Relaxed point defects in Sb3H5FK9 (P4mm)

Each is one defect in a periodic cell, named by the atoms that it adds and removes. Nearby atoms may have rearranged, and its site needn't be the most stable one. Unless it was free, the lattice is the bulk crystal's, which may come from another functional.

One K vacancy (F4H20K35Sb12, charge -1), loosely relaxed in r2SCAN+rVV10:
71
Lattice="10.985 0 0 0 10.985 0 0 0 15.4313" pbc="T T T"
K 8.236 2.768 0.047
Sb 5.519 5.498 0.029
Sb 10.952 5.492 0.026
K 8.24 8.222 0.04
K 2.744 2.358 0.121
K 2.745 8.634 0.124
H 0.281 0.003 1.607
H 5.232 10.977 1.604
H 5.523 5.479 1.777
H 10.963 5.485 1.778
K 8.239 0.002 2.58
K 5.424 2.647 2.638
K 0.063 2.652 2.64
H 8.238 2.721 2.617
H 2.747 2.871 2.602
K 2.749 5.5 2.585
K 8.241 5.49 2.649
H 2.746 8.104 2.603
K 0.067 8.329 2.638
K 5.42 8.325 2.638
H 8.238 8.264 2.621
K 2.745 2.464 5.138
Sb 5.51 5.496 5.131
Sb 10.959 5.495 5.13
K 2.741 8.518 5.138
K 8.233 2.712 5.196
K 8.235 8.269 5.199
Sb 5.526 -0.001 5.255
Sb 10.941 0.002 5.262
H 5.549 5.493 6.905
H 10.935 5.489 6.905
H 5.702 0.005 7.011
H 10.789 10.98 7.014
K 2.747 5.494 7.531
K 0.011 2.755 7.736
F 2.744 2.752 7.719
K 5.477 2.755 7.738
F 8.236 2.766 7.744
K 8.239 5.493 7.732
K 0.011 8.229 7.739
F 2.744 8.235 7.722
K 5.477 8.23 7.736
F 8.237 8.22 7.746
K 2.746 0.001 7.848
K 8.24 0.001 7.839
Sb 5.494 0.003 10.264
Sb 10.979 0.002 10.261
K 8.24 2.777 10.278
K 2.746 2.901 10.281
Sb 5.494 5.495 10.261
Sb 10.98 5.497 10.259
K 2.748 8.088 10.283
K 8.238 8.215 10.28
H 10.979 -0.001 12.02
H 0.053 5.491 12.019
H 5.447 5.492 12.019
H 5.498 10.984 12.018
K 2.747 0.002 12.711
K 8.238 -0.001 12.866
K 0.017 2.755 12.917
H 2.746 2.755 12.899
K 5.473 2.757 12.914
H 8.238 2.755 12.861
K 8.24 5.496 12.912
K 0.015 8.229 12.917
H 2.746 8.233 12.901
K 5.476 8.229 12.92
H 8.239 8.231 12.863
K 2.747 5.495 13.172
Sb 5.599 0.004 15.323
Sb 10.875 0.002 15.321

One Sb vacancy (F4H20K36Sb11, charge -1), loosely relaxed in r2SCAN+rVV10:
71
Lattice="10.985 0 0 0 10.985 0 0 0 15.4313" pbc="T T T"
Sb 10.974 0.009 0.035
K 2.748 2.733 0.016
K 8.241 2.744 0.017
K 2.737 8.249 0.013
K 8.253 8.239 0.016
H 0.005 5.499 1.73
H 5.512 5.472 1.745
H 5.486 10.979 1.731
H 0.005 10.982 2.193
K 2.641 0.004 2.587
K 8.345 0.003 2.559
K 10.981 2.641 2.559
K 5.49 2.727 2.617
H 2.77 2.774 2.593
H 8.211 2.775 2.586
K 2.734 5.494 2.613
K 8.256 5.494 2.616
H 2.77 8.216 2.6
H 8.211 8.216 2.593
K 5.49 8.251 2.613
K 10.981 8.345 2.587
Sb 5.475 0.005 5.119
Sb 5.481 5.498 5.125
Sb 10.978 5.507 5.12
Sb 10.971 0.012 5.2
K 2.722 2.729 5.169
K 8.252 2.728 5.166
K 2.72 8.258 5.173
K 8.251 8.257 5.169
H 5.471 0.005 6.89
H 5.49 5.492 6.9
H 10.978 5.512 6.89
H 10.98 0.003 7.023
K 2.709 0.007 7.69
K 8.257 0.007 7.664
F 2.745 2.749 7.711
K 5.486 2.737 7.702
K 10.976 2.727 7.665
F 8.226 2.757 7.704
K 2.733 5.497 7.698
K 8.247 5.497 7.701
F 2.734 8.25 7.716
F 8.234 8.237 7.71
K 5.487 8.25 7.697
K 10.976 8.274 7.689
Sb 5.493 0.004 10.213
Sb 5.495 5.491 10.215
Sb 10.981 5.495 10.209
K 2.79 2.798 10.258
K 8.201 2.786 10.251
K 2.803 8.186 10.262
K 8.188 8.197 10.257
H 0.019 5.44 11.963
H 5.506 5.48 11.975
H 5.547 10.966 11.96
H 2.772 2.763 12.847
H 8.22 2.765 12.839
H 8.222 8.213 12.847
K 0.004 2.631 12.944
K 5.494 2.714 12.873
K 2.724 5.49 12.885
K 8.27 5.491 12.873
H 2.778 8.207 12.852
K 5.496 8.262 12.886
K 8.354 10.982 12.944
K 0.005 8.327 12.954
K 2.659 10.98 12.954
H 0.02 10.966 13.361
Sb 5.496 0.002 15.393
Sb 0 5.49 15.398
Sb 5.489 5.497 15.41

One H vacancy (F4H19K36Sb12, charge +1), loosely relaxed in r2SCAN+rVV10:
71
Lattice="10.985 0 0 0 10.985 0 0 0 15.4313" pbc="T T T"
Sb 0.036 0.041 0.046
K 8.241 2.748 0.013
K 2.745 8.24 0.013
K 8.238 8.24 0.036
Sb 5.451 0.04 0.05
Sb 0.035 5.457 0.058
Sb 5.451 5.455 0.052
H 5.518 5.509 1.818
H 10.974 5.489 1.819
H 10.964 10.946 1.822
H 5.516 10.955 1.821
K 5.655 2.745 2.625
H 8.238 2.746 2.611
K 10.821 2.741 2.634
K 8.241 5.51 2.634
K 2.75 5.652 2.629
H 2.747 8.235 2.611
K 5.51 8.233 2.634
H 8.24 8.237 2.605
K 10.964 8.23 2.634
K 2.747 10.819 2.629
K 8.24 10.964 2.633
Sb 0.02 0.024 5.107
Sb 5.463 0.024 5.107
Sb 0.015 5.47 5.099
Sb 5.467 5.471 5.096
K 8.229 2.744 5.215
K 2.741 8.235 5.215
K 8.236 8.236 5.195
K 2.746 2.74 5.255
H 0.06 0.052 6.862
H 5.434 0.058 6.857
H 0.063 5.43 6.861
H 5.44 5.43 6.864
F 2.747 2.746 7.74
F 8.238 2.746 7.74
F 2.746 8.238 7.74
F 8.239 8.238 7.729
K 8.238 0.001 7.759
K 5.501 2.743 7.794
K 10.977 2.744 7.788
K 2.747 5.5 7.79
K 8.24 5.491 7.76
K 0.001 8.237 7.76
K 5.491 8.239 7.759
K 2.748 10.976 7.792
Sb 5.492 -0.001 10.271
K 8.241 2.749 10.28
K 2.747 2.75 10.28
Sb 5.492 5.498 10.269
Sb 10.983 5.497 10.272
K 2.747 8.238 10.28
K 8.24 8.241 10.28
Sb 10.981 10.982 10.278
H 5.502 5.493 12.03
H 10.983 5.494 12.025
H 5.503 10.975 12.027
H 10.984 10.974 12.022
K 8.242 0.003 12.881
H 2.746 2.743 12.887
K 5.5 2.742 12.866
H 8.24 2.745 12.869
K 10.976 2.741 12.863
K 2.748 5.499 12.866
K 8.241 5.491 12.881
K 0 8.238 12.881
H 2.745 8.236 12.868
K 5.49 8.236 12.882
H 8.239 8.237 12.883
K 2.748 10.976 12.863
K 2.744 2.745 15.403

One F vacancy (F3H20K36Sb12, charge +1), loosely relaxed in r2SCAN+rVV10:
71
Lattice="10.985 0 0 0 10.985 0 0 0 15.4313" pbc="T T T"
Sb 5.49 0.003 0.004
Sb 10.982 0.003 0.002
K 2.747 2.749 0.037
K 8.239 2.748 0.036
Sb 0 5.495 0.004
Sb 5.49 5.495 0.004
K 2.746 8.239 0.036
K 8.238 8.241 0.031
H 5.504 5.496 1.767
H 10.983 5.495 1.766
H 5.504 10.974 1.767
H 10.982 10.972 1.764
K 8.241 0.001 2.619
H 2.748 2.747 2.613
K 5.508 2.744 2.59
H 8.241 2.747 2.617
K 10.971 2.744 2.586
K 2.749 5.509 2.591
K 8.241 5.493 2.618
K 0.001 8.238 2.619
H 2.747 8.239 2.618
K 5.492 8.237 2.619
H 8.241 8.24 2.628
K 2.748 10.971 2.586
Sb 0.033 0.039 5.205
Sb 5.453 0.038 5.208
K 2.743 2.744 5.155
K 8.239 2.746 5.171
Sb 0.034 5.461 5.202
Sb 5.452 5.462 5.202
K 2.744 8.241 5.171
K 8.235 8.238 5.197
H 5.511 5.501 6.97
H 10.971 5.508 6.97
H 5.52 10.958 6.967
H 10.979 10.974 6.97
F 8.237 2.748 7.735
F 2.747 8.239 7.736
F 8.24 8.241 7.734
K 5.69 2.743 7.763
K 10.789 2.748 7.767
K 8.239 5.518 7.766
K 2.747 5.691 7.765
K 5.514 8.238 7.765
K 10.965 8.241 7.762
K 2.75 10.79 7.764
K 8.241 10.964 7.762
Sb 0.027 0.033 10.22
Sb 5.466 0.029 10.22
Sb 0.024 5.473 10.215
Sb 5.465 5.47 10.217
K 8.237 2.753 10.305
K 2.747 8.243 10.305
K 8.241 8.243 10.277
K 2.748 2.751 10.352
H 0.068 0.06 11.97
H 5.433 0.058 11.972
H 0.064 5.427 11.97
H 5.433 5.424 11.97
H 8.239 8.239 12.848
K 8.241 0.004 12.893
H 2.747 2.747 12.882
K 5.506 2.744 12.948
H 8.24 2.747 12.87
K 10.971 2.744 12.942
K 2.748 5.508 12.944
K 8.24 5.492 12.893
K 0.002 8.238 12.892
H 2.747 8.239 12.869
K 5.49 8.237 12.892
K 2.748 10.973 12.945

One F vacancy (F3H20K36Sb12, charge -1), loosely relaxed in r2SCAN+rVV10:
71
Lattice="10.985 0 0 0 10.985 0 0 0 15.4313" pbc="T T T"
K 2.748 2.747 0.04
K 8.238 2.748 0.029
Sb 10.974 5.506 -0.001
K 2.745 8.24 0.028
K 8.242 8.238 0.013
H 5.477 0.017 1.769
H 0.003 5.491 1.78
H 5.494 5.485 1.773
H 0.009 10.984 1.773
K 2.747 0.01 2.616
K 0.002 2.746 2.605
H 2.748 2.748 2.61
K 5.485 2.745 2.619
H 8.235 2.747 2.598
K 2.748 5.493 2.61
K 8.239 5.503 2.599
H 2.748 8.245 2.599
K 5.496 8.239 2.606
H 8.235 8.246 2.595
K 10.976 8.24 2.599
K 8.238 10.983 2.605
Sb 5.516 5.496 5.102
Sb 10.98 5.499 5.094
Sb 5.516 10.96 5.118
Sb 10.982 10.962 5.109
K 2.737 2.747 5.207
K 8.252 2.74 5.168
K 2.75 8.229 5.169
K 8.248 8.226 5.178
H 0.039 0.033 6.878
H 5.487 0.008 6.889
H 0.034 5.46 6.867
H 5.468 5.459 6.881
F 8.238 2.745 7.731
F 2.75 8.235 7.732
F 8.243 8.236 7.73
K 5.633 2.743 7.77
K 10.85 2.753 7.778
K 8.242 5.508 7.762
K 2.741 5.631 7.778
K 5.51 8.233 7.761
K 10.976 8.237 7.76
K 2.749 10.846 7.771
K 8.247 10.967 7.758
Sb 0.035 0.032 10.308
Sb 5.473 0.02 10.303
K 2.751 2.748 10.34
K 8.243 2.747 10.305
Sb 0.026 5.47 10.308
Sb 5.465 5.462 10.308
K 2.752 8.235 10.304
K 8.246 8.238 10.28
H 5.544 5.556 12.086
H 10.918 5.56 12.084
H 10.921 10.934 12.085
H 5.526 10.952 12.076
K 2.741 0.009 12.917
K 8.238 0.004 12.905
K 0.002 2.75 12.917
H 2.747 2.748 12.908
H 8.236 2.747 12.884
K 5.486 2.75 12.921
K 2.741 5.492 12.919
K 8.238 5.494 12.908
K -0.001 8.241 12.906
H 2.747 8.242 12.882
K 5.49 8.241 12.904
H 8.237 8.241 12.86
Sb 5.494 0 15.418
Sb 5.497 5.504 15.42
Sb 10.974 10.981 15.42

One interstitial K atom (F4H20K37Sb12, charge +1), loosely relaxed in r2SCAN+rVV10:
73
Lattice="10.985 0 0 0 10.985 0 0 0 15.4313" pbc="T T T"
K 8.241 2.733 0.043
K 2.742 8.19 0.008
K 2.741 1.158 0.08
K 2.753 4.076 0.054
K 8.243 8.194 0.085
H 0.428 0.049 1.589
H 5.04 0.031 1.587
H 0.166 5.4 1.716
H 5.303 5.378 1.7
H 2.747 2.673 2.378
K 5.547 2.689 2.637
H 8.239 2.718 2.619
K 10.929 2.696 2.638
H 2.746 8.238 2.628
K 5.536 8.225 2.619
K 10.938 8.226 2.623
K 8.238 5.483 2.658
H 8.238 8.205 2.662
K 8.242 10.935 2.668
K 2.745 5.582 2.98
K 2.742 10.862 3.121
K 2.742 2.748 5.211
K 8.238 2.708 5.21
Sb 5.495 5.451 5.156
Sb 10.975 5.453 5.158
K 8.233 8.202 5.218
Sb 5.51 10.953 5.195
Sb 10.956 10.956 5.191
K 2.746 8.169 5.268
H 0.036 5.439 6.922
H 5.462 5.438 6.923
H 0.006 10.98 6.947
H 5.488 10.976 6.948
F 2.743 2.726 7.745
F 8.237 2.729 7.739
F 8.238 8.182 7.746
K 5.504 2.718 7.769
K 10.972 2.721 7.767
K 2.746 5.443 7.782
K 8.241 5.45 7.751
F 2.744 8.184 7.752
K 5.51 8.199 7.768
K 10.964 8.2 7.762
K 2.746 10.958 7.759
K 8.238 10.951 7.767
K 2.747 8.201 10.241
Sb 5.504 10.961 10.237
Sb 10.968 10.962 10.234
K 2.748 2.711 10.288
K 8.238 2.731 10.273
Sb 10.974 5.449 10.268
Sb 5.503 5.451 10.264
K 8.24 8.192 10.272
H 5.525 5.449 12.016
H 10.962 5.446 12.016
H 5.516 10.958 11.986
H 10.967 10.955 11.975
K 2.75 5.539 12.543
K 2.746 10.87 12.498
H 2.744 8.205 12.829
K 8.241 10.96 12.8
K 5.517 2.704 12.912
H 8.239 2.705 12.875
K 10.958 2.698 12.903
K 8.243 5.46 12.856
K 5.497 8.217 12.87
H 8.236 8.219 12.874
K 10.975 8.213 12.871
H 2.746 2.677 13.151
Sb 5.669 5.598 15.427
Sb 10.807 5.595 15.426
Sb 5.731 10.844 15.404
Sb 10.742 10.83 15.401

One interstitial Sb atom (F4H20K36Sb13, charge +1), loosely relaxed in r2SCAN+rVV10:
73
Lattice="10.985 0 0 0 10.985 0 0 0 15.4313" pbc="T T T"
K 2.553 2.941 0.048
K 8.221 8.132 0.047
K 8.263 3.1 0.091
K 3.026 7.387 0.114
Sb 10.561 0.615 0.46
H 10.94 5.531 1.747
H 5.266 5.628 1.68
H 4.999 10.806 1.691
H 10.581 0.239 2.19
K 0.062 8.388 2.487
K 5.376 2.797 2.617
H 8.172 8.351 2.599
H 2.651 2.786 2.669
H 8.124 2.767 2.651
K 8.187 5.565 2.739
H 2.774 8.099 2.692
K 5.428 8.242 2.804
K 8.038 0.061 2.926
K 10.894 2.95 2.947
K 2.64 5.453 2.939
K 2.591 0.018 3.001
Sb 5.394 0.024 5.214
Sb 10.88 0.061 5.228
Sb 5.448 5.515 5.185
Sb 10.919 5.579 5.247
K 8.294 8.247 5.225
K 2.753 2.733 5.273
K 8.098 2.833 5.258
K 2.635 8.259 5.267
H 5.489 5.48 6.945
H 5.482 0.026 6.963
H 10.923 5.532 7
H 10.969 10.957 6.98
K 8.223 0.033 7.749
K 2.726 5.512 7.709
K 5.479 8.244 7.729
F 8.208 8.255 7.746
K 2.715 0.011 7.78
F 2.71 2.779 7.76
K 5.461 2.759 7.801
F 8.189 2.793 7.766
K 10.93 2.767 7.755
K 8.208 5.528 7.793
F 2.714 8.243 7.764
K 10.95 8.265 7.812
Sb 5.591 0.001 10.179
Sb 10.917 0.031 10.208
K 2.714 2.891 10.245
K 8.224 2.78 10.287
Sb 5.514 5.483 10.259
Sb 10.962 5.503 10.285
K 2.78 8.079 10.255
K 8.233 8.254 10.273
H 5.568 0.004 11.935
H 0.019 5.494 12.033
H 5.496 5.491 12.018
H 0.015 10.981 11.956
K 2.822 0.024 12.15
K 8.253 0.022 12.733
K 2.759 5.427 12.731
K 0.017 2.721 12.836
H 2.734 2.727 12.832
K 8.261 5.528 12.79
H 2.84 8.068 12.828
K 5.474 8.244 12.838
K 0.107 8.261 12.841
K 5.453 2.739 12.881
H 8.228 2.711 12.939
H 8.252 8.321 12.91
Sb 1.841 10.24 15.163
Sb 4.698 0.075 15.396
Sb 5.658 5.383 15.41
Sb 10.935 5.591 15.416

One interstitial Sb atom (F4H20K36Sb13, charge +3), loosely relaxed in r2SCAN+rVV10:
73
Lattice="10.985 0 0 0 10.985 0 0 0 15.4313" pbc="T T T"
Sb 5.401 5.51 0.043
Sb 10.957 5.6 0.036
K 2.67 2.812 0.133
K 2.838 8.249 0.087
K 8.095 8.237 0.099
Sb 5.503 0.108 0.234
K 8.069 2.961 0.176
H 0.863 10.29 0.722
H 5.457 5.478 1.796
H 10.983 5.488 1.775
H 5.617 0.172 1.968
H 2.672 2.786 2.64
H 2.686 8.328 2.621
H 8.269 8.334 2.631
H 8.242 2.81 2.674
K 2.731 5.558 2.708
K 8.222 5.575 2.73
K 5.472 8.288 2.738
K 2.793 0.06 2.837
K 5.452 2.833 2.789
K 10.95 2.87 2.826
K 10.973 8.228 2.776
K 8.196 0.072 2.879
Sb 5.474 0.046 5.137
Sb 0.013 0.065 5.164
K 2.73 2.858 5.234
K 8.212 2.886 5.237
Sb 5.469 5.567 5.176
Sb 10.974 5.561 5.186
K 2.76 8.25 5.22
K 8.206 8.238 5.219
H 0 0.022 6.935
H 5.481 0.052 6.891
H 5.494 5.552 6.944
H 10.981 5.536 6.952
K 8.224 0.08 7.534
K 2.762 0.068 7.621
K 5.48 2.782 7.601
K 0.006 8.25 7.633
K 10.974 2.832 7.673
K 5.491 8.283 7.673
F 2.701 2.797 7.772
F 8.278 2.812 7.764
K 2.741 5.533 7.757
K 8.232 5.537 7.757
F 2.734 8.326 7.769
F 8.276 8.305 7.758
Sb 5.637 0.021 9.988
K 2.866 2.703 10.259
K 7.986 2.798 10.267
Sb 5.405 5.399 10.312
Sb 10.972 5.528 10.308
K 2.785 8.237 10.278
K 8.161 8.217 10.258
H 0.069 9.623 10.506
Sb 10.898 0.359 10.575
H 5.973 0.909 11.454
H 10.952 5.678 12.045
H 5.422 5.272 12.07
K 8.177 5.539 12.885
K 2.669 5.593 12.9
K 5.637 7.746 12.891
H 2.886 8.169 12.889
H 8.238 8.257 12.891
K 4.248 10.413 12.856
K 8.084 10.971 12.896
H 1.826 1.944 12.971
H 8.097 2.732 12.96
K 10.567 3.26 12.964
K 10.932 8.115 13
Sb 1.233 0.285 13.096
K 5.535 2.857 13.172
Sb 10.618 0.289 15.423

One interstitial Sb atom (F4H20K36Sb13, charge -1), loosely relaxed in r2SCAN+rVV10:
73
Lattice="10.985 0 0 0 10.985 0 0 0 15.4313" pbc="T T T"
Sb 5.524 0.046 0.038
K 2.462 2.462 0.019
Sb 0.04 5.525 0.04
K 8.606 8.604 0.031
K 8.663 2.411 0.069
K 2.414 8.658 0.065
Sb 0.031 0.038 1.657
H 5.516 0.024 1.803
H 0.039 5.515 1.805
H 5.537 5.529 1.751
H 9.819 9.824 1.936
K 5.502 2.832 2.415
K 2.835 5.502 2.42
K 8.233 5.535 2.419
K 5.536 8.229 2.42
H 2.771 2.77 2.629
H 8.218 8.217 2.636
H 8.179 2.869 2.657
H 2.869 8.179 2.656
K 7.974 0.11 3.04
K 10.978 3.03 3.026
K 0.109 7.977 3.035
K 3.032 10.978 3.02
Sb 5.526 5.53 5.134
K 2.851 2.844 5.229
K 8.175 2.886 5.244
K 2.882 8.181 5.245
K 8.213 8.209 5.217
Sb 0.039 0.043 5.301
Sb 5.515 0.042 5.375
Sb 0.037 5.518 5.372
H 5.509 5.496 6.901
H 0.004 0.007 7.077
H 5.51 0.032 7.124
H 0.032 5.514 7.124
F 8.237 8.239 7.746
K 2.737 0.039 7.786
K 8.309 0.043 7.773
K 0.039 2.737 7.781
F 2.825 2.823 7.754
K 5.527 2.795 7.791
F 8.228 2.832 7.763
K 2.798 5.527 7.787
K 8.253 5.536 7.795
F 2.831 8.228 7.764
K 0.043 8.31 7.776
K 5.535 8.253 7.792
Sb 0.034 0.037 10.112
Sb 5.532 0.043 10.203
Sb 0.041 5.533 10.203
K 8.207 2.848 10.288
K 2.856 2.864 10.283
Sb 5.532 5.535 10.305
K 2.851 8.203 10.287
K 8.216 8.222 10.276
H 0.007 0.029 11.842
H 5.539 0.035 11.961
H 0.047 5.533 11.96
H 5.505 5.498 12.044
K 2.874 0.036 12.558
K 8.186 0.047 12.578
K 0.035 2.876 12.567
K 0.044 8.189 12.568
H 2.842 2.842 12.857
H 8.228 2.839 12.875
H 2.84 8.225 12.872
H 8.232 8.232 12.859
K 5.541 2.791 13.09
K 2.794 5.543 13.092
K 8.271 5.531 13.081
K 5.528 8.27 13.079
Sb 0.051 0.043 14.331
Sb 5.529 5.535 15.421

One interstitial Sb atom (F4H20K36Sb13, charge +2, atomic moments summing to 0.5 μB), loosely relaxed in r2SCAN+rVV10:
73
Lattice="10.985 0 0 0 10.985 0 0 0 15.4313" pbc="T T T"
Sb 5.454 5.536 -0.001
Sb 0.001 5.57 0.038
Sb 5.549 0.098 0.118
K 2.619 2.722 0.12
K 8.226 2.882 0.123
K 2.845 8.275 0.064
K 8.2 8.292 0.115
Sb 10.778 0.2 0.519
H 0.945 9.95 0.933
H 5.471 5.499 1.749
H 0.024 5.527 1.783
H 5.556 0.077 1.853
H 2.722 2.806 2.638
H 2.735 8.29 2.625
K 5.464 2.816 2.676
H 8.231 2.822 2.66
K 2.751 5.549 2.653
K 8.217 5.557 2.676
K 5.482 8.279 2.687
H 8.231 8.283 2.653
K 2.776 0.054 2.819
K 10.97 8.225 2.822
K 8.143 0.061 2.892
K 10.967 2.898 2.894
Sb 5.45 0.044 5.168
Sb 10.972 0.072 5.15
K 2.774 2.865 5.232
K 8.158 2.886 5.232
Sb 5.467 5.553 5.177
Sb 10.972 5.568 5.208
K 2.79 8.231 5.214
K 8.183 8.227 5.229
H 5.472 0.025 6.919
H 10.982 0.016 6.913
H 5.483 5.524 6.944
H 10.971 5.559 6.965
K 2.744 0.061 7.62
K 8.21 0.076 7.58
K 10.949 2.825 7.627
K 0.004 8.3 7.616
K 5.462 2.772 7.676
K 5.507 8.26 7.742
F 2.704 2.803 7.775
F 8.236 2.831 7.759
K 2.744 5.543 7.778
K 8.221 5.552 7.801
F 2.766 8.316 7.756
F 8.25 8.296 7.756
Sb 5.584 0 10.101
Sb 10.903 0.255 10.208
Sb 0.017 5.583 10.21
K 2.777 2.666 10.271
K 8.02 2.73 10.267
Sb 5.42 5.423 10.347
K 2.766 8.274 10.272
K 8.293 8.357 10.266
H 0.164 9.521 10.272
H 5.918 0.683 11.675
H 0.036 5.745 11.946
H 5.481 5.46 12.105
K 10.618 3.389 12.826
K 3.718 10.621 12.849
H 8.132 2.834 12.911
K 2.763 5.603 12.905
K 8.165 5.621 12.885
H 2.922 8.143 12.871
K 5.657 8.058 12.864
H 8.349 8.329 12.892
K 8.145 0.064 12.971
K 0.071 8.076 12.974
H 1.782 1.677 13.076
K 5.578 2.896 13.108
Sb 0.615 0.326 13.189

One interstitial H atom (F4H21K36Sb12, charge -1), relaxed in r2SCAN+rVV10:
73
Lattice="10.985 0 0 0 10.985 0 0 0 15.4313" pbc="T T T"
K 2.736 2.736 0.004
K 8.279 2.739 0.003
K 2.739 8.281 0.005
K 8.278 8.281 0.003
H 0.018 0.015 1.689
H 5.536 0.024 1.745
H 0.029 5.521 1.743
H 5.516 5.507 1.747
K 2.71 0.022 2.612
K 8.324 0.018 2.617
K 0.022 2.713 2.608
K 5.511 2.749 2.615
H 2.771 2.77 2.596
H 8.253 2.767 2.595
K 2.752 5.511 2.611
K 8.267 5.511 2.605
K 0.017 8.324 2.617
H 2.767 8.252 2.596
K 5.512 8.266 2.608
H 8.252 8.252 2.596
H 0.016 0.026 3.431
Sb 5.509 0.024 5.122
Sb 0.019 5.516 5.122
Sb 5.51 5.516 5.134
Sb 0.013 0.021 5.233
K 2.735 2.74 5.195
K 8.286 2.745 5.195
K 2.746 8.284 5.196
K 8.272 8.272 5.195
H 5.483 0.002 6.879
H 0.01 5.455 6.878
H 5.508 5.501 6.892
K 5.517 2.745 7.745
F 2.794 2.793 7.728
F 8.237 2.792 7.729
K 2.746 5.516 7.749
F 2.793 8.236 7.73
F 8.231 8.23 7.73
K 2.661 0.02 7.771
K 8.349 0.02 7.762
K 0.02 2.659 7.773
K 8.273 5.516 7.76
K 5.517 8.271 7.76
K 0.021 8.351 7.762
H 0.009 0.009 8.083
Sb 0.021 0.015 10.331
Sb 5.506 0.023 10.255
K 2.747 2.748 10.27
K 8.278 2.741 10.27
Sb 0.018 5.514 10.255
Sb 5.507 5.514 10.262
K 2.74 8.281 10.271
K 8.288 8.288 10.27
H 5.521 0.018 12.01
H 0.023 5.499 12.01
H 5.511 5.503 12.017
H 0.02 0.02 12.303
K 2.69 0.02 12.845
K 8.336 0.02 12.846
K 0.018 2.691 12.847
K 0.018 8.334 12.846
K 5.51 2.748 12.877
H 2.787 2.788 12.855
H 8.234 2.79 12.855
K 2.749 5.51 12.877
K 8.272 5.513 12.873
H 2.79 8.234 12.856
H 8.235 8.235 12.854
K 5.513 8.271 12.872
Sb 0.02 0.02 15.349
Sb 5.51 0.02 15.418
Sb 0.014 5.512 15.417
Sb 5.506 5.512 15.42

One interstitial F atom (F5H20K36Sb12, charge +1), loosely relaxed in r2SCAN+rVV10:
73
Lattice="10.985 0 0 0 10.985 0 0 0 15.4313" pbc="T T T"
Sb 0.057 5.485 0.041
Sb 5.39 5.506 0.041
K 2.644 2.602 0.072
K 8.184 3.215 0.1
K 8.278 7.783 0.103
K 2.693 8.355 0.075
F 2.655 10.974 0.077
H 10.156 9.692 0.816
H 6.541 1.096 1.141
H 5.549 5.529 1.801
H 10.891 5.492 1.798
H 2.706 2.707 2.639
K 2.734 5.495 2.617
H 2.741 8.282 2.644
K 2.68 0.001 2.675
H 8.171 2.827 2.703
K 10.905 2.766 2.727
H 8.274 8.177 2.708
K 5.533 8.265 2.67
K 5.448 2.862 2.85
K 8.221 5.504 2.899
K 10.977 8.149 2.89
K 8.244 0.002 3.098
Sb 0 0.004 5.219
Sb 5.443 0.039 5.188
Sb 5.45 5.541 5.216
Sb 10.975 5.478 5.227
K 2.668 2.765 5.255
K 8.241 2.783 5.278
K 2.797 8.237 5.255
K 8.17 8.228 5.282
H 5.421 10.956 6.934
H 0.064 0.025 6.966
H 0.01 5.476 6.988
H 5.458 5.528 6.978
K 2.744 0.019 7.782
K 8.224 0.025 7.799
F 2.724 2.783 7.781
K 5.454 2.766 7.767
F 8.21 2.787 7.769
K 10.977 2.758 7.833
K 2.736 5.511 7.812
K 8.221 5.519 7.776
F 2.732 8.241 7.781
F 8.203 8.242 7.775
K 10.983 8.241 7.771
K 5.458 8.252 7.841
Sb 0.053 0.014 10.194
Sb 5.428 0.024 10.217
K 2.78 2.77 10.317
K 8.18 2.896 10.26
Sb 5.46 5.51 10.317
Sb 10.98 5.525 10.318
K 2.7 8.244 10.318
K 8.245 8.159 10.271
H 0.051 0.026 11.939
H 5.456 0 11.975
H 5.47 5.45 12.075
H 0.006 5.564 12.069
K 8.25 0.043 12.271
K 10.965 2.752 12.77
K 8.231 5.521 12.782
K 5.485 8.255 12.823
K 2.727 0.003 12.9
H 2.749 2.715 12.937
K 5.536 2.687 12.895
H 8.274 2.81 12.881
H 2.717 8.282 12.934
H 8.189 8.258 12.907
K 10.921 8.33 12.877
K 2.738 5.498 12.968
Sb 9.757 0.173 15.382
Sb 6.841 10.881 15.358

One interstitial F atom (F5H20K36Sb12, charge -1), loosely relaxed in r2SCAN+rVV10:
73
Lattice="10.985 0 0 0 10.985 0 0 0 15.4313" pbc="T T T"
K 2.597 2.599 0.02
K 8.335 2.66 0.014
Sb 5.504 5.511 0.014
K 2.656 8.344 0.018
K 8.307 8.315 0.018
H 0.547 0.536 1.014
H 5.751 0.026 1.721
H 0.034 5.725 1.726
H 5.526 5.518 1.776
K 5.505 2.734 2.577
H 8.26 2.75 2.606
H 2.757 2.754 2.612
K 2.738 5.509 2.579
K 8.306 5.507 2.594
H 2.75 8.26 2.606
K 5.507 8.302 2.597
H 8.27 8.268 2.611
K 2.647 0.014 2.743
K 8.509 0.018 2.671
K 0.016 2.636 2.738
K 0.021 8.499 2.665
F 0.082 0.068 2.97
Sb 5.51 0.011 5.133
Sb 0.009 5.514 5.128
Sb 5.502 5.505 5.115
K 2.708 2.711 5.215
K 8.278 2.707 5.209
K 2.708 8.272 5.211
K 8.286 8.287 5.207
Sb 0.002 0.014 5.622
H 5.489 0 6.897
H 0.003 5.479 6.898
H 5.5 5.495 6.887
H 10.962 10.96 7.429
K 5.495 2.748 7.707
F 2.806 2.807 7.747
F 8.193 2.801 7.742
K 2.749 5.496 7.709
K 8.244 5.502 7.716
F 2.8 8.192 7.743
K 5.501 8.243 7.716
F 8.19 8.189 7.74
K 8.232 0.005 7.815
K 10.979 2.744 7.833
K 0.004 8.235 7.813
K 2.743 10.98 7.83
Sb 5.488 0.006 10.257
K 2.807 2.806 10.271
K 8.183 2.792 10.268
Sb 0.003 5.496 10.258
Sb 5.5 5.506 10.272
K 2.787 8.188 10.27
K 8.219 8.219 10.271
Sb 10.961 10.965 10.265
H 5.491 0.007 12.006
H 0.012 5.495 12.007
H 5.502 5.495 12.025
H 10.969 10.972 12.013
K 2.731 0.008 12.717
K 0.004 2.734 12.712
K 8.223 0.021 12.78
H 2.789 2.789 12.844
H 8.208 2.803 12.839
K 0.015 8.224 12.782
H 2.8 8.21 12.842
K 5.508 8.247 12.949
H 8.23 8.231 12.852
K 5.495 2.753 12.969
K 2.756 5.498 12.968
K 8.249 5.511 12.951
Sb 10.943 10.957 14.947
Sb 5.456 0.016 15.42
Sb 0.007 5.464 15.424
